Relaxed structures from a DFT study of an interstitial O2 molecule in amorphous In-Ga-Zn oxide (In:Ga:Zn = 1:1:2)

They can include metastable forms and reference structures, such as a clean host or a free molecule. Learned potentials proposed many of the starting structures, and made any amorphous part.

A periodic cell (Ga18In18O92Zn36, net moment 2 μB), relaxed in r2SCAN:
164
Lattice="12.9094 0 0 0 12.9094 0 0 0 12.9094" pbc="T T T"
Ga 9.535 0.151 0.104
O 7.469 8.921 0.105
Ga 7.624 2.775 0.239
O 4.324 3.605 0.236
O 6.054 6.05 0.152
O 6.436 1.401 0.285
Ga 9.256 8.421 0.268
O 2.793 10.425 0.352
O 0.364 4.854 0.542
O 2.661 7.216 0.547
Zn 3.928 11.917 0.481
In 11.12 5.619 0.615
O 9.283 6.667 0.746
Ga 3.593 8.822 0.658
O 0.826 0.197 0.81
O 5.859 11.665 0.809
Ga 12.054 8.932 0.983
O 3.623 0.802 1.202
Zn 7.622 5.901 1.187
Zn 12.361 11.88 1.27
Zn 6.382 9.868 1.404
O 10.935 3.753 1.638
In 0.938 6.732 1.59
O 10.315 9.216 1.552
O 7.685 3.899 1.73
O 9.119 12.253 1.66
Zn 5.295 1.486 1.921
In 3.225 4.104 1.95
Ga 1.968 0.889 2.03
O 4.804 8.903 2.013
O 0.545 8.724 2.127
Zn 7.246 12.316 2.119
O 1.647 2.688 2.234
In 12.89 3.939 2.5
O 11.975 6.252 2.534
Zn 9.435 3.968 2.729
O 1.758 5.318 2.933
O 4.606 2.913 3.046
Zn 6.146 4.469 2.984
O 4.483 5.526 2.988
O 7.015 6.43 3.002
O 7.414 10.48 2.979
In 9.555 10.532 3.016
O 11.885 11.077 3.002
O 6.647 0.873 3.142
In 5.152 7.436 3.412
O 2.081 12.9 3.618
Zn 8.508 7.196 3.821
Zn 0.114 9.52 3.801
O 12.09 1.214 3.861
O 9.47 5.494 4.149
O 9.168 2.653 4.271
Ga 11.571 12.39 4.286
Ga 7.534 1.771 4.411
Zn 2.971 5.626 4.423
O 9.45 8.729 4.353
O 12.293 4.239 4.519
O 9.809 12.003 4.512
In 11.576 6.266 4.562
O 6.596 3.456 4.716
Zn 6.456 10.295 4.653
Zn 2.983 11.552 4.679
Zn 0.986 0.975 4.773
O 1.599 10.157 4.834
Ga 4.644 2.959 4.898
In 11.17 2.645 5.04
O 3.482 7.353 5.038
O 6.054 8.438 4.979
O 4.917 11.457 5.04
Zn 8.303 4.33 5.204
O 12.811 7.994 5.199
O 3.377 4.124 5.49
Zn 1.875 8.319 5.615
O 7.309 0.611 5.828
Ga 5.519 0.063 5.91
O 12.516 12.304 5.87
O 4.492 1.53 5.95
Ga 8.985 9.02 6.121
Zn 8.769 12.252 6.079
O 7.819 10.486 6.188
O 1.166 1.999 6.276
Zn 0.858 10.934 6.483
O 11.06 6.343 6.606
In 4.843 8.071 6.615
O 2.577 11.98 6.734
Zn 2.092 3.572 6.754
O 8.242 7.471 6.836
O 10.864 2.15 6.976
O 8.945 4.318 6.996
O 3.064 9.255 7.035
O 10.501 9.317 7.143
Zn 11.558 0.344 7.301
Ga 9.399 6.1 7.275
O 6.073 3.876 7.374
In 12.108 7.992 7.424
Zn 1.827 0.707 7.524
O 6.73 2.894 7.62
Ga 3.912 10.947 7.562
O 5.385 12.281 7.678
O 9.781 12.558 7.686
O 1.126 7.246 7.779
O 5.747 6.623 7.862
Zn 6.887 10.877 7.919
O 5.402 9.667 7.964
Ga 9.85 3.152 8.107
O 0.289 10.118 8.181
O 3.252 4.897 8.326
Zn 10.239 10.655 8.404
O 1.178 3.608 8.542
O 0.074 0.597 8.588
Zn 7.409 7.282 8.71
Zn 1.335 5.591 8.768
In 1.934 8.922 8.841
Zn 5.124 0.898 8.897
O 3.061 0.918 9.038
Ga 4.471 6.037 8.992
O 9.024 6.141 9.092
O 8.361 10.794 9.113
Zn 12.745 2.453 9.204
O 11.085 3.999 9.199
O 3.632 7.692 9.442
O 3.296 10.803 9.415
Zn 12.852 11.717 9.396
O 11.742 7.119 9.495
O 9.102 2.212 9.584
In 3.094 3.157 9.58
In 8.894 12.876 9.609
O 5.087 2.667 9.731
O 6.868 0.64 9.918
Ga 10.628 5.741 9.903
O 10.977 11.598 9.909
In 4.924 9.364 10.058
Zn 6.991 2.564 10.181
O 6.834 8.217 10.272
Ga 2.874 12.452 10.283
O 4.453 5.481 10.783
O 1.263 5.753 10.769
O 1.438 8.685 10.903
O 6.072 10.844 10.882
O 1.171 12.087 10.936
Zn 12.857 7.378 11.031
In 7.95 9.979 11.01
O 12.402 2.374 11.179
In 10.418 2.975 11.209
O 2.217 2.693 11.388
In 2.906 6.961 11.38
O 4.099 0.066 11.571
O 10.522 5.007 11.597
O 9.814 9.294 11.642
O 7.061 3.775 11.674
Zn 10.992 10.868 11.674
O 8.533 12.208 11.66
Zn 0.897 4.011 11.827
In 6.311 12.672 11.821
O 4.469 8.439 11.944
Zn 0.108 0.713 12
Zn 1.347 10.351 11.992
Ga 5.44 4.631 12.091
Zn 6.276 7.607 12.058
Zn 3.636 1.873 12.393
O 9.237 1.986 12.649
O 11.275 12.686 12.626
O 12.5 10.351 12.83
O 12.187 7.398 12.854

A periodic cell (Ga18In18O92Zn36, net moment 2 μB), relaxed in HSE06:
164
Lattice="12.9094 0 0 0 12.9094 0 0 0 12.9094" pbc="T T T"
Ga 9.528 0.157 0.103
O 7.469 8.923 0.107
Ga 7.624 2.778 0.233
O 4.31 3.63 0.242
O 6.077 6.06 0.153
O 6.431 1.411 0.262
Ga 9.25 8.423 0.266
O 2.796 10.432 0.363
O 0.366 4.865 0.54
O 2.642 7.239 0.535
Zn 3.931 11.93 0.478
In 11.125 5.618 0.613
O 9.297 6.669 0.733
Ga 3.59 8.829 0.663
O 0.804 0.217 0.833
O 5.861 11.673 0.804
Ga 12.044 8.927 0.985
O 3.61 0.817 1.197
Zn 7.635 5.908 1.193
Zn 12.354 11.876 1.276
Zn 6.376 9.873 1.404
O 10.952 3.766 1.644
In 0.938 6.73 1.584
O 10.305 9.215 1.551
O 7.692 3.902 1.72
O 9.119 12.248 1.651
Zn 5.292 1.495 1.908
Ga 1.962 0.902 2.035
In 3.232 4.103 1.965
O 4.806 8.884 2.011
O 0.528 8.705 2.127
Zn 7.25 12.316 2.121
O 1.645 2.703 2.232
In 12.899 3.959 2.493
O 11.991 6.233 2.543
Zn 9.44 3.956 2.722
O 1.772 5.326 2.919
O 4.612 2.923 3.047
Zn 6.156 4.48 2.992
O 4.49 5.534 2.995
O 7.02 6.435 3.009
O 7.412 10.482 2.976
In 9.542 10.524 3.01
O 11.878 11.063 3.008
O 6.669 0.902 3.107
In 5.159 7.435 3.417
O 2.089 12.906 3.613
Zn 8.525 7.178 3.836
Zn 0.115 9.502 3.803
O 12.063 1.186 3.87
O 9.486 5.485 4.153
O 9.169 2.65 4.269
Ga 11.553 12.363 4.291
Ga 7.528 1.776 4.402
Zn 2.984 5.627 4.422
O 9.433 8.738 4.354
O 12.294 4.217 4.511
O 9.799 11.975 4.509
In 11.595 6.241 4.567
O 6.602 3.459 4.713
Zn 6.461 10.286 4.656
Zn 2.985 11.544 4.669
Zn 0.952 0.933 4.77
O 1.597 10.146 4.835
Ga 4.645 2.964 4.894
In 11.166 2.631 5.023
O 6.029 8.438 4.985
O 4.926 11.47 5.006
O 3.484 7.349 5.051
Zn 8.324 4.315 5.213
O 12.812 7.969 5.204
O 3.371 4.119 5.489
Zn 1.878 8.316 5.621
O 7.305 0.6 5.798
Ga 5.516 0.056 5.899
O 4.517 1.537 5.941
O 12.503 12.288 5.868
Ga 8.997 9.013 6.126
Zn 8.765 12.247 6.078
O 7.825 10.473 6.198
O 1.173 1.962 6.266
Zn 0.863 10.931 6.484
O 11.059 6.338 6.6
In 4.834 8.076 6.619
Zn 2.063 3.547 6.717
O 2.586 11.968 6.73
O 8.256 7.463 6.837
O 10.856 2.149 6.952
O 8.959 4.314 7.006
O 3.064 9.25 7.048
O 10.504 9.299 7.162
Zn 11.553 0.348 7.301
Ga 9.406 6.095 7.282
O 6.101 3.913 7.38
In 12.102 7.971 7.427
Zn 1.828 0.687 7.529
O 6.732 2.924 7.574
Ga 3.907 10.944 7.578
O 5.383 12.273 7.662
O 9.772 12.556 7.693
O 1.112 7.253 7.795
O 5.728 6.646 7.873
Zn 6.882 10.864 7.914
O 5.389 9.667 7.972
Ga 9.866 3.142 8.107
O 0.305 10.12 8.184
O 3.258 4.914 8.36
Zn 10.222 10.65 8.413
O 1.196 3.6 8.521
O 0.072 0.587 8.585
Zn 7.407 7.272 8.714
Zn 1.355 5.59 8.776
In 1.928 8.921 8.843
Zn 5.125 0.892 8.882
O 3.063 0.911 9.041
Ga 4.468 6.06 9.015
O 9.025 6.135 9.094
O 8.349 10.803 9.125
Zn 12.777 2.442 9.218
O 11.083 3.996 9.202
O 3.304 10.81 9.425
Zn 12.856 11.712 9.404
O 11.728 7.107 9.5
O 3.626 7.712 9.456
O 9.128 2.194 9.583
In 3.104 3.155 9.555
In 8.884 12.876 9.608
O 5.087 2.676 9.674
O 6.865 0.643 9.921
Ga 10.62 5.73 9.911
O 10.983 11.588 9.909
In 4.924 9.373 10.063
Zn 6.964 2.564 10.194
O 6.83 8.229 10.269
Ga 2.877 12.455 10.291
O 4.472 5.528 10.806
O 1.274 5.772 10.772
O 1.431 8.693 10.897
O 6.073 10.842 10.894
O 1.178 12.089 10.943
Zn 12.854 7.383 11.029
In 7.941 9.978 11.009
O 12.398 2.364 11.177
In 10.425 2.966 11.202
O 2.239 2.727 11.364
In 2.902 6.986 11.381
O 4.103 0.074 11.57
O 10.527 4.989 11.6
O 9.794 9.303 11.646
O 7.04 3.774 11.679
Zn 10.984 10.868 11.677
O 8.531 12.225 11.653
Zn 0.92 4.035 11.826
In 6.313 12.671 11.819
O 4.461 8.458 11.947
Zn 0.086 0.702 12.015
Zn 1.345 10.351 12.005
Ga 5.436 4.653 12.109
Zn 6.264 7.623 12.06
Zn 3.63 1.889 12.392
O 9.241 1.994 12.647
O 11.262 12.679 12.633
O 12.493 10.346 12.839
O 12.175 7.396 12.856

A periodic cell (Ga18In18O92Zn36, charge -1, net moment 1 μB), relaxed in r2SCAN:
164
Lattice="12.9094 0 0 0 12.9094 0 0 0 12.9094" pbc="T T T"
Ga 9.514 0.151 0.047
O 7.438 8.885 0.004
O 6.024 5.943 0.075
O 4.118 3.732 0.23
Ga 9.237 8.434 0.22
O 6.446 1.429 0.339
Ga 7.659 2.801 0.309
O 2.813 10.428 0.275
O 0.358 4.785 0.52
O 2.671 7.238 0.463
Zn 3.92 11.939 0.468
In 11.084 5.615 0.594
Ga 3.625 8.828 0.567
O 0.833 0.278 0.701
O 9.256 6.679 0.698
O 5.856 11.709 0.816
Ga 12.068 8.949 0.906
Zn 7.58 5.869 1.123
Zn 12.351 11.949 1.135
O 3.651 0.85 1.169
Zn 6.424 9.904 1.319
In 0.956 6.731 1.51
O 10.326 9.252 1.474
O 9.027 12.254 1.58
O 10.831 3.836 1.714
O 7.657 3.917 1.809
Ga 1.978 0.898 1.95
O 4.839 8.909 1.919
Zn 5.308 1.492 1.978
In 3.209 4.115 2.001
O 0.536 8.732 2.075
Zn 7.213 12.412 2.199
O 1.611 2.645 2.519
In 12.827 3.972 2.496
O 12.044 6.245 2.476
Zn 9.368 4.155 2.933
O 1.758 5.347 2.912
O 7.41 10.51 2.923
In 9.569 10.593 2.945
O 11.906 11.173 2.916
O 4.491 5.544 3.039
O 7.043 6.445 2.956
O 4.652 2.966 3.054
Zn 6.179 4.513 3.108
O 6.59 0.925 3.329
In 5.182 7.449 3.32
O 1.994 0.04 3.562
Zn 0.11 9.607 3.71
Zn 8.57 7.172 3.784
O 12.096 1.303 3.937
O 9.136 2.616 4.174
O 9.632 5.645 4.203
O 9.458 8.792 4.263
Ga 11.622 12.456 4.264
Zn 2.964 5.623 4.419
O 9.823 12.081 4.417
Zn 1.111 1.482 4.482
O 12.325 4.237 4.536
In 11.639 6.293 4.523
Ga 7.505 1.963 4.561
Zn 6.458 10.239 4.575
Zn 2.936 11.672 4.631
O 1.594 10.206 4.757
Ga 4.548 2.896 4.909
O 6.056 8.394 4.935
O 4.893 11.384 4.919
In 11.024 2.742 5.009
O 6.398 3.546 5.033
O 3.467 7.355 5.003
O 12.823 8.038 5.175
O 3.393 4.156 5.533
Zn 1.88 8.376 5.478
Ga 5.548 0.012 5.705
O 4.297 1.297 5.654
O 7.283 0.696 5.914
O 12.343 12.159 5.921
Ga 9.018 9.02 6.031
Zn 8.77 12.311 5.968
O 7.854 10.497 6.081
O 1.287 2.06 6.222
Zn 0.819 10.934 6.422
In 4.835 7.991 6.549
O 11.136 6.282 6.608
Zn 6.763 4.593 6.688
O 8.249 7.441 6.71
O 2.553 11.952 6.702
Zn 2.141 3.617 6.849
O 3.085 9.239 6.937
O 10.831 2.209 6.972
O 8.7 4.279 6.963
Ga 9.412 6.013 7.04
O 10.476 9.269 7.141
Zn 11.517 0.377 7.255
Zn 1.833 0.696 7.417
In 12.125 7.971 7.415
Ga 3.928 10.895 7.426
O 5.407 12.154 7.489
O 5.853 6.244 7.598
O 9.719 12.592 7.633
O 5.37 2.589 7.778
O 1.148 7.168 7.767
Zn 6.915 10.801 7.783
O 5.47 9.536 7.87
Ga 9.704 3.153 8.064
O 0.325 10.057 8.131
O 6.347 3.341 8.285
Zn 10.221 10.69 8.318
O 3.317 4.711 8.4
O 0.099 0.626 8.505
O 1.15 3.589 8.61
Zn 7.514 7.297 8.6
Zn 5.161 0.747 8.699
In 1.982 8.868 8.745
Zn 1.321 5.555 8.787
Ga 4.547 5.93 8.9
O 9.082 6.153 8.914
O 3.192 0.922 8.977
Zn 12.579 2.489 9.073
O 10.998 3.991 9.11
O 8.331 10.812 9.053
O 3.745 7.629 9.217
O 3.378 10.772 9.308
Zn 12.875 11.726 9.311
In 8.786 0.004 9.52
O 11.807 7.079 9.483
O 9.07 2.171 9.556
In 2.993 3.023 9.695
Ga 10.625 5.737 9.816
O 11.015 11.574 9.811
O 6.705 0.711 9.861
In 4.974 9.341 9.965
Zn 6.814 2.605 10.237
O 6.859 8.166 10.153
Ga 2.969 12.4 10.211
O 4.824 2.901 10.726
O 4.685 5.696 10.718
O 1.357 5.682 10.779
O 1.534 8.63 10.816
O 6.075 10.84 10.843
O 1.249 12.076 10.817
In 7.944 9.972 10.949
Zn 0.017 7.338 11.009
O 12.325 2.418 11.08
In 10.337 2.981 11.173
In 3 6.935 11.297
O 2.013 2.391 11.464
O 10.536 5.023 11.532
O 4.112 0 11.555
O 9.805 9.323 11.595
Zn 11.013 10.894 11.595
O 8.47 12.283 11.564
O 7.171 3.78 11.711
Zn 0.469 0.92 11.829
Zn 0.818 3.932 11.791
O 4.494 8.438 11.841
In 6.293 12.683 11.822
Zn 6.267 7.47 11.936
Zn 1.382 10.334 11.894
Ga 5.379 4.473 11.967
Zn 3.79 1.933 12.308
O 11.23 12.65 12.564
O 9.248 1.996 12.671
O 12.545 10.344 12.732
O 12.216 7.38 12.811

A periodic cell (Ga18In18O92Zn36, charge -1, net moment 1 μB), relaxed in HSE06:
164
Lattice="12.9094 0 0 0 12.9094 0 0 0 12.9094" pbc="T T T"
Ga 9.507 0.156 0.048
O 7.439 8.889 0.007
O 6.039 5.952 0.064
O 4.117 3.749 0.236
Ga 9.234 8.437 0.218
O 6.439 1.437 0.31
Ga 7.655 2.803 0.299
O 2.818 10.433 0.282
O 2.653 7.257 0.45
O 0.362 4.801 0.52
Zn 3.925 11.95 0.464
In 11.091 5.617 0.595
Ga 3.62 8.832 0.568
O 0.821 0.297 0.714
O 9.267 6.681 0.681
O 5.86 11.714 0.81
Ga 12.06 8.946 0.908
Zn 7.589 5.872 1.117
Zn 12.345 11.954 1.135
O 3.642 0.86 1.164
Zn 6.417 9.907 1.322
In 0.957 6.731 1.506
O 10.318 9.252 1.474
O 9.03 12.25 1.577
O 10.857 3.841 1.704
O 7.664 3.92 1.795
O 4.839 8.891 1.914
Ga 1.976 0.912 1.951
Zn 5.306 1.509 1.96
In 3.216 4.121 2.003
O 0.524 8.718 2.074
Zn 7.218 12.409 2.198
O 1.61 2.661 2.504
In 12.839 3.99 2.488
O 12.061 6.233 2.48
Zn 9.383 4.136 2.916
O 1.777 5.354 2.896
O 7.41 10.511 2.922
In 9.56 10.59 2.941
O 11.904 11.167 2.921
O 4.658 2.984 3.045
O 4.498 5.558 3.036
O 7.047 6.454 2.951
Zn 6.186 4.522 3.103
O 6.615 0.958 3.282
In 5.194 7.449 3.319
O 2.003 0.044 3.553
Zn 0.115 9.599 3.706
Zn 8.59 7.161 3.777
O 12.084 1.281 3.954
O 9.139 2.623 4.184
O 9.657 5.643 4.168
O 9.441 8.8 4.265
Ga 11.61 12.436 4.271
Zn 2.982 5.625 4.414
O 9.817 12.062 4.415
Zn 1.097 1.459 4.486
Ga 7.506 1.962 4.544
O 12.318 4.222 4.522
In 11.646 6.273 4.523
Zn 6.464 10.231 4.579
Zn 2.936 11.664 4.626
O 1.591 10.196 4.762
Ga 4.557 2.899 4.896
O 6.033 8.392 4.938
O 4.902 11.39 4.897
In 11.026 2.73 4.998
O 6.404 3.546 5.027
O 3.466 7.35 5.026
O 12.819 8.013 5.18
O 3.4 4.151 5.526
Zn 1.877 8.37 5.487
O 4.307 1.297 5.617
Ga 5.538 0.007 5.704
O 7.276 0.679 5.876
O 12.326 12.147 5.927
Ga 9.028 9.009 6.036
Zn 8.766 12.3 5.97
O 7.859 10.481 6.093
O 1.303 2.045 6.219
Zn 0.817 10.935 6.424
In 4.826 7.998 6.55
O 11.129 6.279 6.603
Zn 6.775 4.594 6.684
O 8.26 7.434 6.72
O 2.556 11.947 6.704
Zn 2.142 3.608 6.834
O 10.819 2.208 6.953
O 8.704 4.291 6.994
O 3.085 9.237 6.953
Ga 9.42 6.017 7.075
O 10.479 9.254 7.152
Zn 11.506 0.377 7.258
Zn 1.829 0.688 7.426
In 12.12 7.953 7.413
Ga 3.917 10.892 7.443
O 5.399 12.147 7.482
O 5.838 6.255 7.609
O 9.704 12.589 7.644
O 5.413 2.569 7.771
O 1.135 7.172 7.778
Zn 6.909 10.785 7.782
O 5.457 9.53 7.878
Ga 9.717 3.147 8.067
O 0.34 10.055 8.133
O 6.342 3.331 8.279
Zn 10.203 10.682 8.327
O 3.321 4.71 8.41
O 0.092 0.622 8.505
O 1.165 3.584 8.604
Zn 7.504 7.282 8.611
Zn 5.162 0.726 8.707
In 1.973 8.861 8.745
Zn 1.332 5.553 8.796
Ga 4.534 5.941 8.911
O 9.085 6.16 8.937
O 3.197 0.926 8.986
Zn 12.595 2.489 9.085
O 10.999 3.993 9.109
O 8.317 10.822 9.065
O 3.734 7.637 9.23
O 3.388 10.781 9.319
Zn 12.881 11.721 9.317
In 8.777 0.005 9.523
O 11.799 7.068 9.487
O 9.11 2.151 9.558
In 2.99 3.026 9.693
Ga 10.624 5.727 9.831
O 11.028 11.551 9.809
O 6.707 0.716 9.867
In 4.97 9.346 9.969
O 6.851 8.179 10.153
Ga 2.973 12.405 10.219
Zn 6.776 2.606 10.255
O 4.805 2.919 10.721
O 4.666 5.709 10.727
O 1.365 5.696 10.78
O 1.53 8.638 10.809
O 6.077 10.835 10.849
O 1.259 12.081 10.821
In 7.936 9.967 10.946
Zn 0.014 7.343 11.009
O 12.325 2.422 11.084
In 10.345 2.97 11.176
In 2.993 6.953 11.296
O 2.016 2.407 11.456
O 10.542 5.002 11.539
O 4.124 0.004 11.55
O 9.785 9.332 11.599
Zn 11.006 10.897 11.599
O 8.467 12.297 11.56
O 7.155 3.784 11.712
Zn 0.485 0.933 11.838
Zn 0.822 3.948 11.792
O 4.482 8.451 11.838
In 6.298 12.676 11.822
Zn 6.256 7.492 11.943
Zn 1.38 10.337 11.906
Ga 5.372 4.492 11.972
Zn 3.792 1.948 12.304
O 11.214 12.644 12.571
O 9.247 2.001 12.669
O 12.54 10.34 12.74
O 12.206 7.381 12.812

A periodic cell (Ga18In18O90Zn36), relaxed in r2SCAN:
162
Lattice="12.9094 0 0 0 12.9094 0 0 0 12.9094" pbc="T T T"
O 7.501 8.935 0.048
Ga 9.533 0.165 0.074
O 6.13 6.062 0.119
O 4.319 3.607 0.241
Ga 9.284 8.409 0.204
Ga 7.645 2.772 0.26
O 2.855 10.414 0.262
O 6.569 1.318 0.446
O 0.373 4.808 0.451
O 2.689 7.209 0.468
Zn 3.947 11.931 0.459
In 11.12 5.589 0.568
O 9.285 6.646 0.645
Ga 3.642 8.805 0.586
O 0.845 0.186 0.763
O 5.863 11.683 0.797
Ga 12.091 8.935 0.913
O 3.637 0.818 1.19
Zn 7.651 5.895 1.243
Zn 12.369 11.874 1.241
Zn 6.407 9.891 1.35
In 0.965 6.712 1.506
O 10.347 9.213 1.476
O 9.09 12.258 1.617
O 10.883 3.785 1.678
O 7.647 3.906 1.751
O 4.848 8.86 1.947
Ga 1.968 0.877 2.006
Zn 5.319 1.438 1.987
In 3.269 4.084 1.98
O 0.557 8.707 2.083
O 1.66 2.679 2.199
Zn 7.24 12.395 2.157
In 12.892 3.943 2.45
O 12.063 6.182 2.473
Zn 9.381 4.077 2.855
O 1.797 5.322 2.868
O 7.407 10.496 2.929
In 9.536 10.494 2.955
O 11.872 11.054 2.958
O 4.644 2.895 3.074
O 4.52 5.497 3.051
O 7.045 6.382 3.052
Zn 6.215 4.477 3.209
O 6.523 0.792 3.396
In 5.178 7.422 3.383
O 2.082 12.849 3.569
O 12.021 1.176 3.809
Zn 0.102 9.472 3.769
Zn 8.554 7.086 3.942
O 9.133 2.53 4.083
O 9.634 5.523 4.18
Ga 11.499 12.361 4.238
O 9.436 8.735 4.301
Zn 2.965 5.622 4.409
Ga 7.516 1.87 4.516
O 12.415 4.152 4.534
In 11.624 6.185 4.519
O 9.755 11.952 4.473
Zn 6.489 10.242 4.605
Zn 2.972 11.49 4.636
Zn 0.875 0.841 4.694
O 1.58 10.097 4.828
In 11.037 2.674 4.893
Ga 4.476 2.841 4.914
O 4.919 11.399 4.913
O 6.378 3.4 5.044
O 6.043 8.412 4.963
O 3.474 7.319 5.064
O 12.772 7.933 5.178
O 3.183 4.03 5.415
Zn 1.851 8.266 5.647
Ga 5.569 0.01 5.714
O 12.482 12.248 5.808
O 7.322 0.7 5.96
O 4.423 1.397 5.965
Ga 9.018 9.002 6.074
O 7.851 10.473 6.139
Zn 8.775 12.28 6.062
O 1.104 1.828 6.214
Zn 1.705 3.553 6.466
Zn 0.849 10.918 6.458
O 11.044 6.15 6.603
In 4.864 8.01 6.609
O 8.266 7.404 6.7
O 2.6 11.939 6.702
O 10.882 2.18 6.871
Zn 6.741 3.637 6.965
O 8.646 4.099 7.03
Ga 9.29 5.883 7.013
O 3.109 9.247 7.017
O 10.505 9.273 7.147
Zn 11.636 0.402 7.231
In 12.038 7.857 7.374
Zn 1.954 0.687 7.46
Ga 3.97 10.926 7.503
O 5.453 12.206 7.519
O 9.838 12.586 7.649
O 1.138 7.28 7.682
O 5.839 6.48 7.785
Zn 6.926 10.839 7.849
O 5.458 9.603 7.934
Ga 9.833 3.089 8.04
O 0.338 10.169 8.184
O 3.319 4.917 8.289
O 1.135 3.672 8.355
Zn 10.306 10.684 8.354
O 0.165 0.64 8.542
Zn 5.361 1.014 8.465
O 5.855 2.954 8.49
Zn 7.504 7.25 8.633
Zn 1.393 5.634 8.669
In 1.953 8.936 8.79
O 3.317 1.045 8.942
O 9.05 6.038 8.904
Ga 4.575 6.006 8.987
Zn 12.726 2.498 9.102
O 11.095 3.924 9.123
O 8.393 10.815 9.065
In 3.052 3.169 9.324
O 11.774 7.063 9.436
O 3.696 7.661 9.369
O 3.39 10.865 9.368
Zn 0.008 11.765 9.359
O 9.132 2.17 9.554
In 8.867 12.881 9.553
Ga 10.627 5.691 9.774
O 6.786 0.707 9.893
O 11.039 11.618 9.868
Zn 7.123 2.65 9.973
In 4.973 9.366 10.016
O 6.896 8.2 10.191
Ga 3.014 12.528 10.21
O 1.308 5.75 10.672
O 4.505 5.408 10.751
O 1.478 8.676 10.84
O 6.098 10.849 10.877
O 1.294 12.155 10.864
Zn 12.88 7.356 10.976
In 7.98 9.994 10.963
O 12.481 2.377 11.119
O 2.365 2.775 11.205
In 10.477 2.956 11.179
In 2.946 6.946 11.305
O 10.55 4.999 11.504
O 4.147 0.153 11.561
O 6.94 3.617 11.636
O 9.844 9.302 11.584
Zn 11.027 10.872 11.622
O 8.536 12.246 11.601
Zn 0.952 4.009 11.734
In 6.332 12.704 11.808
Zn 0.119 0.683 11.947
O 4.52 8.399 11.874
Zn 1.4 10.38 11.908
Zn 6.351 7.6 11.994
Ga 5.456 4.641 12.136
Zn 3.595 1.904 12.408
O 9.259 2.009 12.603
O 11.279 12.688 12.598
O 12.213 7.384 12.798
O 12.555 10.36 12.764
